Relaxed structures from a DFT study of these cases:
- bis(ethylcyclopentadienyl)ruthenium adsorbed on a full inhibitor layer of ethanol (bound by EtOH → C2H5O* + ½ H2; 6.7 per nm²) on bare W(110)
- the reaction Ru(EtCp)2 → C14H17Ru* + H* (by C-H scission; Ru(EtCp)2 = bis(ethylcyclopentadienyl)ruthenium) at a full inhibitor layer of ethanol (bound by EtOH → C2H5O* + ½ H2; 6.7 per nm²) on bare W(110)
- the reaction [C2H5O]* + Ru(EtCp)2 → EtCp* + [C2H5O]Ru(EtCp) (Ru(EtCp)2 = bis(ethylcyclopentadienyl)ruthenium) at a full inhibitor layer of ethanol (bound by EtOH → C2H5O* + ½ H2; 6.7 per nm²) on bare W(110)
- the reaction Ru(EtCp)2 → Ru(EtCp)* + EtCp* (Ru(EtCp)2 = bis(ethylcyclopentadienyl)ruthenium) at a full inhibitor layer of ethanol (bound by EtOH → C2H5O* + ½ H2; 6.7 per nm²) on bare W(110)
- bis(ethylcyclopentadienyl)ruthenium adsorbed on a full inhibitor layer of ethanol (bound by EtOH → C2H5O* + ½ H2; 6.7 per nm²), less one molecule per cell, on bare W(110)
- the reaction Ru(EtCp)2 → C14H17Ru* + H* (by C-H scission; Ru(EtCp)2 = bis(ethylcyclopentadienyl)ruthenium) at a full inhibitor layer of ethanol (bound by EtOH → C2H5O* + ½ H2; 6.7 per nm²), less one molecule per cell, on bare W(110)
- the reaction [C2H5O]* + Ru(EtCp)2 → EtCp* + [C2H5O]Ru(EtCp) (Ru(EtCp)2 = bis(ethylcyclopentadienyl)ruthenium) at a full inhibitor layer of ethanol (bound by EtOH → C2H5O* + ½ H2; 6.7 per nm²), less one molecule per cell, on bare W(110)

They can include metastable forms and reference structures, such as a clean host or a free molecule. Learned potentials proposed many of the starting structures, and made any amorphous part.

A slab (C34H68O10RuW84), relaxed in r2SCAN+rVV10 with the first 42 atoms held:
197
Lattice="12.9382 0 0 -5.9863 11.47 0 0 0 32.5" pbc="T T F"
W 3.862 0.273 6
W 11.586 0.819 6
W 6.373 1.365 6
W 1.159 1.912 6
W 8.883 2.458 6
W 3.669 3.004 6
W -1.545 3.55 6
W 6.179 4.096 6
W 0.965 4.643 6
W 8.69 5.189 6
W 3.476 5.735 6
W -1.738 6.281 6
W 5.986 6.827 6
W 0.772 7.374 6
W 8.497 7.92 6
W 3.283 8.466 6
W -1.931 9.012 6
W 5.793 9.558 6
W 0.579 10.104 6
W -4.635 10.651 6
W 3.09 11.197 6
W 0 0 8.235
W 7.724 0.546 8.235
W 2.51 1.092 8.235
W 10.235 1.639 8.235
W 5.021 2.185 8.235
W -0.193 2.731 8.235
W 7.531 3.277 8.235
W 2.317 3.823 8.235
W 10.042 4.37 8.235
W 4.828 4.916 8.235
W -0.386 5.462 8.235
W 7.338 6.008 8.235
W 2.124 6.554 8.235
W -3.09 7.101 8.235
W 4.635 7.647 8.235
W -0.579 8.193 8.235
W 7.145 8.739 8.235
W 1.931 9.285 8.235
W -3.283 9.832 8.235
W 4.441 10.378 8.235
W -0.772 10.924 8.235
W 8.89 2.464 10.446
W 3.862 0.269 10.486
W 11.579 0.81 10.483
W 6.376 1.377 10.461
W 1.157 1.916 10.471
W 3.663 3.01 10.494
W -1.547 3.549 10.476
W 6.193 4.107 10.453
W 0.96 4.644 10.482
W 8.697 5.198 10.476
W 3.485 5.75 10.489
W -1.731 6.292 10.464
W 5.99 6.837 10.476
W 0.764 7.377 10.469
W 8.502 7.911 10.476
W 3.285 8.466 10.471
W -1.932 9.011 10.478
W 5.771 9.529 10.526
W 0.571 10.089 10.463
W -4.637 10.647 10.465
W 3.09 11.184 10.48
W 7.717 0.57 12.521
W 0.063 0.057 12.618
W 5.103 2.211 12.633
W -0.281 2.708 12.642
W 10.037 4.379 12.551
W 4.81 4.923 12.597
W 2.176 6.513 12.592
W -0.54 8.143 12.645
W 7.123 8.681 12.615
W -3.203 9.849 12.644
W 2.422 1.025 12.652
W 10.24 1.67 12.69
W 7.486 3.284 12.679
W 2.343 3.745 12.712
W -0.35 5.469 12.687
W 7.339 6.029 12.656
W -3.085 7.114 12.688
W 1.922 9.3 12.679
W 4.296 10.377 12.716
W -0.803 10.955 12.676
W 4.649 7.685 12.885
O 3.121 5.177 14.086
O 6.576 10.125 14.132
O 10.219 0.315 14.322
O 5.021 0.909 14.284
O 2.564 2.329 14.31
O -0.081 4.077 14.319
O 7.268 4.641 14.338
O -3.44 8.544 14.317
O 0.65 8.797 14.328
O 4.752 7.727 14.819
H 8.262 0.117 14.958
H -1.972 4.104 15.125
H 1.089 6.942 15.106
H 6.793 1.501 15.152
H 0.839 1.648 15.183
H 9.119 4.428 15.211
H -1.641 8.893 15.263
H -4.778 10.72 15.279
C 9.28 0.209 15.384
C -0.943 3.889 15.447
C 8.143 4.878 15.441
H 6.715 7.552 15.397
C 7.189 10.244 15.433
C 5.789 1.159 15.454
C 1.801 2.077 15.493
C 3.089 5.258 15.528
H 8.307 5.954 15.523
C 0.88 7.963 15.463
C -2.697 8.751 15.52
H 5.036 4.356 15.611
H 5.753 6.122 15.604
H 9.236 2.313 15.741
H -0.92 2.83 15.725
C 5.72 7.206 15.708
H 0.283 10.568 15.727
H 2.912 0.283 15.848
H 2.064 5.039 15.833
H 3.315 6.295 15.769
H 2.934 8.522 15.766
H 7.371 9.239 15.817
H 3.476 10.735 15.906
H 12.183 0.584 16.037
H 5.32 1.991 15.987
H 1.596 3.029 15.988
H -2.607 6.664 15.992
H -0.057 7.911 16.031
H -3.044 9.686 15.973
H 3.744 3.297 16.122
C 4.088 4.321 16.154
C 9.367 1.393 16.315
H -0.514 5.809 16.323
C 2 8.479 16.33
C -0.123 11.394 16.314
C 2.524 1.126 16.422
C 6.34 11.034 16.392
C -2.886 7.601 16.479
H 5.36 10.577 16.508
H 7.274 3.289 16.617
C -0.569 4.763 16.622
C 7.597 4.323 16.741
H 1.777 9.468 16.727
H -1.112 11.106 16.672
H 10.331 1.433 16.825
H -3.928 7.529 16.805
H 3.364 1.594 16.935
H 8.581 1.335 17.072
H 0.388 4.473 17.063
H 6.75 4.905 17.104
C 5.435 7.591 17.147
H 6.507 0.098 17.181
H 1.834 0.754 17.183
H 4.271 4.606 17.194
H 2.141 7.803 17.179
H 5.341 8.671 17.261
H -1.334 4.674 17.399
H -2.259 7.732 17.364
H 6.825 11.055 17.373
H 8.38 4.349 17.504
H 4.509 7.136 17.507
H 6.252 7.249 17.789
H -0.026 9.322 18.045
H -3.204 10.002 18.396
H 3.777 10.822 18.425
H -1.924 11.122 18.806
C -0.455 8.79 18.879
H 2.752 9.469 18.926
H 0.936 7.052 19.159
C -2.541 10.317 19.214
H 7.671 0.282 19.33
C 3.313 10.334 19.284
C 0.051 7.588 19.465
C -1.652 9.168 19.574
H 4.115 9.971 19.929
C 2.396 11.297 20.027
H 2.016 0.239 20.056
H 8.978 0.655 20.434
C -3.381 10.845 20.368
C -0.827 7.218 20.529
C -1.875 8.186 20.593
H -4.076 10.087 20.735
Ru 0.034 9.179 20.956
C 1.625 10.663 21.144
H -0.719 6.356 21.169
H -2.743 11.145 21.202
H -2.694 8.179 21.295
H 5.886 0.593 21.401
H 2.845 8.866 21.698
C 0.42 11.174 21.726
C 1.984 9.488 21.883
C 0.039 10.324 22.809
C 1.008 9.279 22.905
H -0.821 10.452 23.448
H 1.008 8.477 23.627

A slab (C34H68O10RuW84), relaxed in r2SCAN+rVV10 with the first 42 atoms held:
197
Lattice="12.9382 0 0 -5.9863 11.47 0 0 0 32.5" pbc="T T F"
W 3.862 0.273 6
W 11.586 0.819 6
W 6.373 1.365 6
W 1.159 1.912 6
W 8.883 2.458 6
W 3.669 3.004 6
W -1.545 3.55 6
W 6.179 4.096 6
W 0.965 4.643 6
W 8.69 5.189 6
W 3.476 5.735 6
W -1.738 6.281 6
W 5.986 6.827 6
W 0.772 7.374 6
W 8.497 7.92 6
W 3.283 8.466 6
W -1.931 9.012 6
W 5.793 9.558 6
W 0.579 10.104 6
W -4.635 10.651 6
W 3.09 11.197 6
W 0 0 8.235
W 7.724 0.546 8.235
W 2.51 1.092 8.235
W 10.235 1.639 8.235
W 5.021 2.185 8.235
W -0.193 2.731 8.235
W 7.531 3.277 8.235
W 2.317 3.823 8.235
W 10.042 4.37 8.235
W 4.828 4.916 8.235
W -0.386 5.462 8.235
W 7.338 6.008 8.235
W 2.124 6.554 8.235
W -3.09 7.101 8.235
W 4.635 7.647 8.235
W -0.579 8.193 8.235
W 7.145 8.739 8.235
W 1.931 9.285 8.235
W -3.283 9.832 8.235
W 4.441 10.378 8.235
W -0.772 10.924 8.235
W 8.891 2.462 10.443
W 3.866 0.276 10.482
W 11.578 0.807 10.481
W 6.376 1.377 10.459
W 1.157 1.916 10.47
W 3.659 3.015 10.492
W -1.545 3.546 10.473
W 6.193 4.111 10.453
W 0.963 4.646 10.484
W 8.69 5.188 10.469
W 3.488 5.756 10.492
W -1.728 6.305 10.475
W 5.997 6.843 10.49
W 0.77 7.378 10.461
W 8.503 7.906 10.474
W 3.285 8.467 10.471
W -1.922 9.019 10.491
W 5.771 9.529 10.522
W 0.568 10.082 10.474
W -4.639 10.652 10.454
W 3.09 11.182 10.478
W 7.725 0.576 12.526
W 10.045 4.368 12.549
W 0.071 0.046 12.617
W 5.102 2.228 12.627
W -0.281 2.699 12.643
W 4.82 4.939 12.599
W 2.16 6.547 12.588
W -3.097 7.059 12.65
W 7.156 8.695 12.639
W -3.206 9.854 12.61
W 2.434 1.029 12.651
W 10.249 1.664 12.696
W 7.492 3.29 12.678
W 2.351 3.751 12.695
W -0.346 5.47 12.689
W 7.364 6.04 12.686
W -0.545 8.126 12.739
W 1.896 9.307 12.685
W 4.302 10.379 12.712
W -0.76 11.035 12.679
W 4.644 7.7 12.893
O 3.128 5.193 14.059
O -2.34 8.484 14.069
O 6.611 10.124 14.165
O 10.239 0.304 14.328
O 5.046 0.941 14.312
O 2.566 2.329 14.302
O -0.065 4.072 14.314
O 7.269 4.607 14.355
O 0.639 8.827 14.389
O 4.758 7.739 14.83
H 8.312 0.059 15.023
H 6.862 1.519 15.1
H -1.945 4.185 15.137
H 1.256 6.977 15.056
H 0.858 1.653 15.213
H 9.105 4.3 15.23
H -4.727 10.768 15.258
C 9.336 0.179 15.419
C 5.859 1.215 15.446
C -0.929 3.904 15.445
H 6.724 7.627 15.402
C 7.257 10.265 15.442
C 1.823 2.089 15.499
C 8.15 4.79 15.464
C 3.11 5.265 15.502
C 0.963 7.953 15.472
C -2.358 8.767 15.492
H 5.084 4.432 15.608
H 8.358 5.853 15.559
H 5.82 6.158 15.585
H -2.991 9.646 15.633
H -0.961 2.839 15.698
H 3.336 6.301 15.75
C 5.743 7.239 15.708
H 9.259 2.282 15.778
H 2.088 5.038 15.813
H 2.981 8.614 15.778
H -1.343 9.048 15.765
H 7.472 9.267 15.831
H 0.317 10.628 15.789
H 2.943 0.3 15.878
H -2.409 6.671 15.933
H 3.576 10.714 15.939
H 5.429 2.078 15.96
H 1.624 3.046 15.983
H 3.812 3.296 15.98
H 12.228 0.583 16.063
C 4.117 4.326 16.104
H 0.051 7.778 16.054
H 8.986 7.507 16.161
C 9.423 1.365 16.347
C -2.872 7.597 16.282
C 2.055 8.513 16.346
C 5.929 0.014 16.353
C 2.567 1.16 16.434
H -0.363 5.774 16.352
C 6.418 11.041 16.424
C -0.502 4.732 16.637
H 5.452 10.562 16.572
H 7.251 3.221 16.653
H -1.043 11.239 16.747
H 10.398 1.426 16.833
C 7.583 4.252 16.763
H 1.781 9.481 16.765
H 3.42 1.642 16.913
H 8.659 1.293 17.125
H 0.425 4.367 17.085
H 6.743 4.85 17.115
H 6.599 0.206 17.197
H 1.894 0.815 17.222
H 4.245 4.542 17.169
C 5.449 7.584 17.156
H 2.238 7.828 17.179
H -2.645 7.724 17.342
H 5.306 8.657 17.29
H -1.28 4.694 17.405
H 6.93 11.083 17.39
H 8.363 4.279 17.53
H 4.549 7.08 17.513
H 6.286 7.27 17.786
H -0.056 9.371 17.982
H -3.226 10.105 18.158
C -0.563 8.757 18.71
H 3.65 10.804 18.706
H -1.973 11.133 18.819
H 0.776 6.965 18.899
H 2.584 9.418 18.976
C -2.636 10.298 19.066
C -0.124 7.484 19.194
C -1.799 9.092 19.357
C 3.135 10.219 19.471
H 7.508 0.176 19.621
H 1.871 0.142 19.947
C -1.084 7.023 20.148
H 3.898 9.759 20.103
C -2.115 8.01 20.245
C -3.573 10.698 20.197
C 2.192 11.093 20.287
H -4.313 9.92 20.395
H -1.033 6.1 20.705
H 8.762 0.382 20.825
Ru -0.22 8.902 20.839
H -2.977 7.956 20.893
H -3.012 10.87 21.118
C 1.361 10.336 21.278
H 5.606 0.236 21.595
H 2.535 8.465 21.669
C 1.674 9.078 21.891
C 0.126 10.786 21.851
C 0.643 8.758 22.829
C -0.317 9.817 22.805
H 0.592 7.868 23.438
H -1.219 9.87 23.395

A slab (C20H50O10W84), relaxed in r2SCAN+rVV10 with the first 42 atoms held:
164
Lattice="12.9382 0 0 -5.9863 11.47 0 0 0 25" pbc="T T F"
W 3.862 0.273 6
W 11.586 0.819 6
W 6.373 1.365 6
W 1.159 1.912 6
W 8.883 2.458 6
W 3.669 3.004 6
W -1.545 3.55 6
W 6.179 4.096 6
W 0.965 4.643 6
W 8.69 5.189 6
W 3.476 5.735 6
W -1.738 6.281 6
W 5.986 6.827 6
W 0.772 7.374 6
W 8.497 7.92 6
W 3.283 8.466 6
W -1.931 9.012 6
W 5.793 9.558 6
W 0.579 10.104 6
W -4.635 10.651 6
W 3.09 11.197 6
W 0 0 8.235
W 7.724 0.546 8.235
W 2.51 1.092 8.235
W 10.235 1.639 8.235
W 5.021 2.185 8.235
W -0.193 2.731 8.235
W 7.531 3.277 8.235
W 2.317 3.823 8.235
W 10.042 4.37 8.235
W 4.828 4.916 8.235
W -0.386 5.462 8.235
W 7.338 6.008 8.235
W 2.124 6.554 8.235
W -3.09 7.101 8.235
W 4.635 7.647 8.235
W -0.579 8.193 8.235
W 7.145 8.739 8.235
W 1.931 9.285 8.235
W -3.283 9.832 8.235
W 4.441 10.378 8.235
W -0.772 10.924 8.235
W 6.191 4.108 10.431
W 3.864 0.279 10.466
W 11.589 0.815 10.485
W 6.391 1.401 10.464
W 1.162 1.91 10.477
W 8.889 2.452 10.462
W 3.654 3.024 10.482
W -1.544 3.544 10.477
W 0.96 4.645 10.485
W 8.682 5.168 10.473
W 3.482 5.756 10.485
W -1.726 6.3 10.482
W 5.995 6.841 10.467
W 0.765 7.377 10.465
W 8.509 7.922 10.471
W 3.285 8.462 10.469
W -1.933 9.006 10.48
W 5.782 9.537 10.519
W 0.575 10.089 10.475
W -4.632 10.654 10.482
W 3.097 11.188 10.477
W 7.681 0.622 12.578
W 5.123 2.264 12.563
W -0.255 2.702 12.647
W 10.016 4.351 12.566
W 4.887 4.948 12.599
W 7.319 6.067 12.574
W 2.162 6.519 12.588
W -3.094 7.053 12.633
W -3.158 9.859 12.642
W -0.802 10.956 12.586
W 0.077 0.054 12.663
W 2.49 1.045 12.681
W 10.243 1.645 12.693
W 2.39 3.744 12.693
W -0.335 5.451 12.693
W 7.135 8.756 12.66
W 1.886 9.29 12.669
W 4.286 10.391 12.667
W -0.535 8.145 12.751
W 7.569 3.364 12.919
W 4.648 7.743 12.902
O 5.942 0.825 14.028
O 3.22 5.192 14.059
O -2.368 8.376 14.126
O -0.143 4.105 14.335
O 6.875 10.11 14.289
O 10.217 0.289 14.359
O 2.658 2.345 14.363
O 0.682 8.819 14.427
O 7.494 3.425 14.836
O 4.8 7.691 14.808
H 8.437 0.993 15.142
H -2.055 4.19 15.087
H 2.122 7.531 15.095
H -4.261 10.595 15.149
H 0.982 1.513 15.223
H 0.476 6.97 15.327
H 2.718 10.723 15.306
C 9.197 0.228 15.366
C 5.55 1.058 15.401
H 4.495 1.323 15.353
C -1.046 3.914 15.425
C 1.117 7.856 15.394
C -5.212 10.113 15.438
C 1.802 2.184 15.503
C 3.289 5.19 15.505
H 4.716 3.586 15.589
H 5.427 5.203 15.642
C -2.363 8.309 15.568
H 6.123 1.923 15.733
H -1.077 2.842 15.661
H 9.276 2.981 15.745
H 1.351 3.15 15.72
H -2.778 6.22 15.715
H 7.935 9.07 15.694
H 5.048 9.515 15.664
H 8.775 4.671 15.8
H 3.22 6.227 15.827
H 8.715 7.218 15.756
H -0.705 10.452 15.847
C 8.41 3.641 15.88
H 2.413 4.654 15.871
H -1.322 8.203 15.873
C 4.573 8.557 15.889
H -2.723 9.271 15.941
C 4.584 4.594 15.979
H 3.5 8.751 15.983
C -3.185 7.159 16.089
H 12.689 0.317 16.337
C -0.218 11.328 16.274
H -0.667 5.789 16.431
H 0.84 11.104 16.385
H 2.908 0.659 16.584
C -0.662 4.72 16.648
C 7.116 10.82 16.627
C 2.533 1.675 16.726
C 9.758 0.453 16.754
H 10.326 1.385 16.807
C 1.147 8.373 16.819
H 1.785 9.251 16.923
H 3.371 2.323 16.991
H 0.327 4.449 17.023
H 4.59 4.555 17.073
H 6.191 7.772 17.084
H 6.324 10.231 17.082
H 4.425 11.108 17.055
C 7.783 3.426 17.244
H -3.156 7.148 17.183
C 5.118 7.963 17.174
H 0.156 8.636 17.191
H 5.348 0.052 17.266
H 7.437 2.398 17.37
H 6.936 4.098 17.392
H -1.389 4.535 17.444
H 4.627 7.018 17.412
H -5.053 10.978 17.386
H 8.937 0.516 17.474
H 1.552 7.586 17.463
H 1.837 1.664 17.569
H 8.523 3.628 18.022
H 4.953 8.647 18.011

A slab (C34H68O10RuW84), relaxed in r2SCAN+rVV10 with the first 42 atoms held:
197
Lattice="12.9382 0 0 -5.9863 11.47 0 0 0 32.5" pbc="T T F"
W 3.862 0.273 6
W 11.586 0.819 6
W 6.373 1.365 6
W 1.159 1.912 6
W 8.883 2.458 6
W 3.669 3.004 6
W -1.545 3.55 6
W 6.179 4.096 6
W 0.965 4.643 6
W 8.69 5.189 6
W 3.476 5.735 6
W -1.738 6.281 6
W 5.986 6.827 6
W 0.772 7.374 6
W 8.497 7.92 6
W 3.283 8.466 6
W -1.931 9.012 6
W 5.793 9.558 6
W 0.579 10.104 6
W -4.635 10.651 6
W 3.09 11.197 6
W 0 0 8.235
W 7.724 0.546 8.235
W 2.51 1.092 8.235
W 10.235 1.639 8.235
W 5.021 2.185 8.235
W -0.193 2.731 8.235
W 7.531 3.277 8.235
W 2.317 3.823 8.235
W 10.042 4.37 8.235
W 4.828 4.916 8.235
W -0.386 5.462 8.235
W 7.338 6.008 8.235
W 2.124 6.554 8.235
W -3.09 7.101 8.235
W 4.635 7.647 8.235
W -0.579 8.193 8.235
W 7.145 8.739 8.235
W 1.931 9.285 8.235
W -3.283 9.832 8.235
W 4.441 10.378 8.235
W -0.772 10.924 8.235
W 8.889 2.46 10.447
W -4.635 10.657 10.443
W 3.868 0.278 10.48
W 11.581 0.81 10.473
W 6.38 1.403 10.471
W 1.163 1.916 10.475
W 3.666 3.018 10.5
W -1.545 3.54 10.471
W 6.202 4.13 10.467
W 0.961 4.643 10.475
W 8.673 5.16 10.487
W 3.488 5.755 10.485
W -1.732 6.294 10.471
W 5.988 6.84 10.483
W 0.763 7.377 10.453
W 8.497 7.893 10.479
W 3.282 8.46 10.482
W -1.931 9.015 10.476
W 5.776 9.526 10.516
W 0.563 10.079 10.465
W 3.09 11.175 10.468
W 7.725 0.551 12.496
W 10.029 4.348 12.55
W 0.062 0.06 12.613
W 5.117 2.232 12.632
W 4.881 4.933 12.609
W 2.144 6.515 12.571
W -3.077 7.042 12.606
W 7.148 8.753 12.632
W -3.225 9.858 12.594
W 2.431 1.031 12.66
W 10.272 1.625 12.674
W -0.283 2.713 12.657
W 2.363 3.768 12.679
W -0.353 5.441 12.68
W -0.545 8.135 12.723
W 1.862 9.291 12.671
W 4.3 10.37 12.695
W -0.783 11.011 12.66
W 7.574 3.259 12.914
W 7.345 6.064 12.867
W 4.549 7.733 12.918
H 6.466 7.452 13.743
O -2.367 8.448 14.025
O 3.147 5.205 14.051
O 6.61 10.19 14.172
O 4.966 0.876 14.281
O 2.576 2.352 14.283
O 10.133 0.25 14.361
O -0.139 4.079 14.35
O 0.646 8.746 14.421
O 7.713 3.219 14.815
O 4.536 7.723 14.866
H 8.374 1.03 15.016
H 2.443 10.747 15.039
H -1.999 4.494 15.125
C 7.549 5.937 15.111
H 2.135 7.55 15.144
H 6.734 1.286 15.215
H 8.544 5.517 15.214
H 0.545 6.839 15.228
H -4.632 10.725 15.177
C 9.014 0.179 15.253
H 0.883 1.755 15.272
H 6.87 5.109 15.307
H -1.415 2.856 15.416
C -1.107 3.907 15.397
C 1.093 7.774 15.378
C 7.298 10.367 15.424
C 5.711 1.054 15.482
C 1.861 2.185 15.51
C 3.084 5.22 15.493
C -2.38 8.564 15.459
H 4.219 3.417 15.564
H 3.191 9.096 15.56
H -1.254 6.772 15.661
H -3.347 8.985 15.742
H -1.601 9.279 15.713
H 4.868 9.561 15.651
H 12.162 0.697 15.783
H 9.374 2.484 15.753
H 2.077 4.901 15.767
H 3.223 6.251 15.794
C 4.189 8.721 15.796
H 0.071 10.453 15.816
H 1.688 3.168 15.935
C 8.566 3.195 15.933
H -2.977 6.554 15.918
H 7.38 9.388 15.896
H 5.328 1.94 15.989
H 9.048 4.168 16.044
H 5.139 4.872 15.964
H 2.801 0.333 16.087
C 4.177 4.373 16.079
C -2.141 7.228 16.092
H 6.422 7.474 16.108
C 7.373 6.96 16.231
H 8.157 7.715 16.17
C 6.582 11.325 16.344
C -0.323 11.308 16.365
C 2.609 1.324 16.498
C 9.377 0.202 16.723
H -0.125 5.307 16.739
H -1.333 11.089 16.707
H 3.559 1.77 16.78
C -0.598 4.324 16.764
C 0.96 8.246 16.809
H 5.76 10.838 16.854
H 10.002 1.055 16.989
H 1.557 9.139 16.999
H 3.904 10.77 17.025
H 0.318 0.221 17.105
H 4 4.202 17.144
H -0.074 8.468 17.066
H 7.315 1.944 17.199
C 7.799 2.916 17.207
H 0.115 3.606 17.169
H -1.991 7.35 17.165
C 4.242 8.249 17.241
H 8.459 0.259 17.308
H 7.035 3.679 17.349
H 0.298 11.462 17.252
H 2.017 1.221 17.41
H 3.706 7.309 17.375
H -1.445 4.377 17.455
H 1.309 7.456 17.479
C 7.436 6.332 17.606
H 5.261 8.114 17.599
H 3.759 8.978 17.894
H 9.631 6.146 18.024
H -3.567 9.771 17.991
H 8.475 2.957 18.063
H 5.29 5.997 18.154
C 8.618 5.972 18.339
C 6.329 5.889 18.409
H 6.671 9.974 18.554
H -1.24 9.579 18.786
C -3.37 9.862 19.065
H -2.109 8.117 19.294
H -3.295 10.94 19.264
C -2.045 9.201 19.418
C 7.021 9.479 19.446
C 6.822 5.271 19.599
C 8.246 5.326 19.556
Ru 7.457 7.347 19.569
C -4.545 9.315 19.816
H 8.923 4.941 20.304
H 6.222 4.84 20.387
H 5.121 8.85 20.455
C 6.2 8.888 20.454
H -1.769 9.399 20.455
C 8.411 8.616 21.067
C 7.062 8.352 21.459
H -3.645 8.327 21.618
H 6.752 7.834 22.353

A slab (C34H68O10RuW84), relaxed in r2SCAN+rVV10 with the first 42 atoms held:
197
Lattice="12.9382 0 0 -5.9863 11.47 0 0 0 32.5" pbc="T T F"
W 3.862 0.273 6
W 11.586 0.819 6
W 6.373 1.365 6
W 1.159 1.912 6
W 8.883 2.458 6
W 3.669 3.004 6
W -1.545 3.55 6
W 6.179 4.096 6
W 0.965 4.643 6
W 8.69 5.189 6
W 3.476 5.735 6
W -1.738 6.281 6
W 5.986 6.827 6
W 0.772 7.374 6
W 8.497 7.92 6
W 3.283 8.466 6
W -1.931 9.012 6
W 5.793 9.558 6
W 0.579 10.104 6
W -4.635 10.651 6
W 3.09 11.197 6
W 0 0 8.235
W 7.724 0.546 8.235
W 2.51 1.092 8.235
W 10.235 1.639 8.235
W 5.021 2.185 8.235
W -0.193 2.731 8.235
W 7.531 3.277 8.235
W 2.317 3.823 8.235
W 10.042 4.37 8.235
W 4.828 4.916 8.235
W -0.386 5.462 8.235
W 7.338 6.008 8.235
W 2.124 6.554 8.235
W -3.09 7.101 8.235
W 4.635 7.647 8.235
W -0.579 8.193 8.235
W 7.145 8.739 8.235
W 1.931 9.285 8.235
W -3.283 9.832 8.235
W 4.441 10.378 8.235
W -0.772 10.924 8.235
W 3.865 0.283 10.46
W 11.586 0.815 10.477
W 6.388 1.406 10.463
W 1.163 1.915 10.474
W 8.885 2.451 10.459
W 3.66 3.028 10.479
W -1.546 3.541 10.476
W 6.207 4.131 10.46
W 0.958 4.643 10.478
W 8.675 5.16 10.487
W 3.486 5.757 10.487
W -1.726 6.295 10.481
W 5.985 6.842 10.479
W 0.763 7.372 10.456
W 8.496 7.898 10.489
W 3.282 8.46 10.475
W -1.94 9.004 10.467
W 5.784 9.533 10.516
W 0.569 10.084 10.467
W -4.632 10.663 10.456
W 3.095 11.183 10.472
W 10.024 4.338 12.55
W 0.067 0.064 12.635
W 7.682 0.599 12.552
W 5.121 2.256 12.574
W 4.908 4.942 12.598
W 2.144 6.49 12.585
W -3.067 7.05 12.619
W 7.146 8.79 12.64
W -3.183 9.868 12.607
W -0.79 10.955 12.571
W 2.487 1.044 12.667
W 10.244 1.63 12.685
W -0.266 2.704 12.657
W 2.386 3.75 12.679
W -0.336 5.43 12.695
W -0.524 8.137 12.733
W 1.878 9.276 12.655
W 4.286 10.38 12.669
W 7.365 6.067 12.836
W 7.587 3.313 12.946
W 4.578 7.765 12.915
H 6.466 7.429 13.717
O 5.889 0.824 14.041
O 3.203 5.194 14.05
O -2.348 8.444 14.052
O 2.699 2.336 14.337
O 6.773 10.201 14.252
O 10.126 0.269 14.354
O -0.219 4.079 14.368
O 0.697 8.746 14.426
O 7.552 3.163 14.851
O 4.581 7.74 14.865
C 7.782 5.996 15.042
H 8.335 0.989 15.086
H -2.086 4.484 15.148
H 8.782 5.58 15.148
H 2.24 7.611 15.124
H 1.011 1.551 15.219
H 7.109 5.151 15.195
H 0.68 6.837 15.241
H 2.531 10.724 15.173
H -4.454 10.858 15.187
C 9.055 0.193 15.309
H 4.289 0.776 15.273
C 5.365 0.887 15.388
H 11.424 2.831 15.378
C -1.197 3.881 15.397
C 1.194 7.795 15.377
C 1.845 2.206 15.486
C 3.199 5.19 15.498
C -2.286 8.581 15.482
C -5.421 10.404 15.459
H 4.676 3.633 15.565
H 3.276 9.136 15.579
H 4.959 9.6 15.59
H 1.407 3.18 15.674
H -1.104 6.821 15.655
H -1.508 9.314 15.689
H 0.049 10.36 15.699
H 5.59 1.886 15.761
H 2.299 4.668 15.821
H 5.3 5.267 15.839
H 3.131 6.226 15.814
C 4.282 8.766 15.781
H -3.238 8.992 15.82
H 12.177 0.558 15.909
H 9.201 2.493 15.858
H -2.813 6.563 15.932
H 7.707 9.426 15.897
C 8.367 3.176 16.004
C 4.467 4.593 16.036
H 8.803 4.166 16.121
C -1.993 7.252 16.107
H 6.584 7.456 16.074
H 8.305 7.764 16.136
C 7.556 6.977 16.186
C -0.064 11.278 16.273
C 6.751 11.26 16.444
H 6.898 0.057 16.681
C 9.555 0.307 16.737
H 2.804 0.651 16.681
C 2.558 1.715 16.731
C -0.678 4.243 16.777
H -0.205 5.226 16.785
C 1.076 8.264 16.812
H 10.214 1.165 16.871
H 3.474 2.274 16.918
H 1.66 9.166 16.996
H 6.052 10.659 17.02
H 4.114 10.892 17.036
H 0.041 3.51 17.144
H 4.386 4.453 17.117
H 0.044 8.466 17.091
H -0.741 11.098 17.114
H 0.474 0.269 17.151
H 7.106 1.898 17.234
H -1.839 7.357 17.181
C 4.388 8.316 17.228
C 7.573 2.879 17.256
H 8.715 0.426 17.422
H 6.797 3.633 17.392
H 3.911 7.345 17.37
H -1.516 4.26 17.48
H 1.452 7.477 17.472
H 1.901 1.861 17.592
C 7.646 6.348 17.562
H 5.421 8.246 17.563
H 9.824 5.864 17.825
H 3.873 9.021 17.885
H 8.232 2.926 18.126
H -4.488 10.038 18.147
C 8.827 5.861 18.224
H 5.523 6.292 18.269
H -2.006 9.211 18.442
C 6.559 6.081 18.462
C -4.602 9.574 19.114
Ru 7.964 7.445 19.443
C 8.47 5.327 19.498
C -2.081 9.091 19.528
H 6.14 9.75 19.526
C 7.06 5.465 19.645
H -1.692 6.963 19.561
H -0.231 7.967 19.661
C 7.118 9.423 19.843
C -3.53 9.035 19.894
C -1.272 7.881 19.977
H -1.644 10 19.961
H 9.146 4.876 20.208
H 6.471 5.141 20.489
H -1.281 7.783 21.064
C -4.1 8.551 21.115
C 7.431 8.79 21.084
H -3.558 8.097 21.929
H 6.73 8.549 21.867
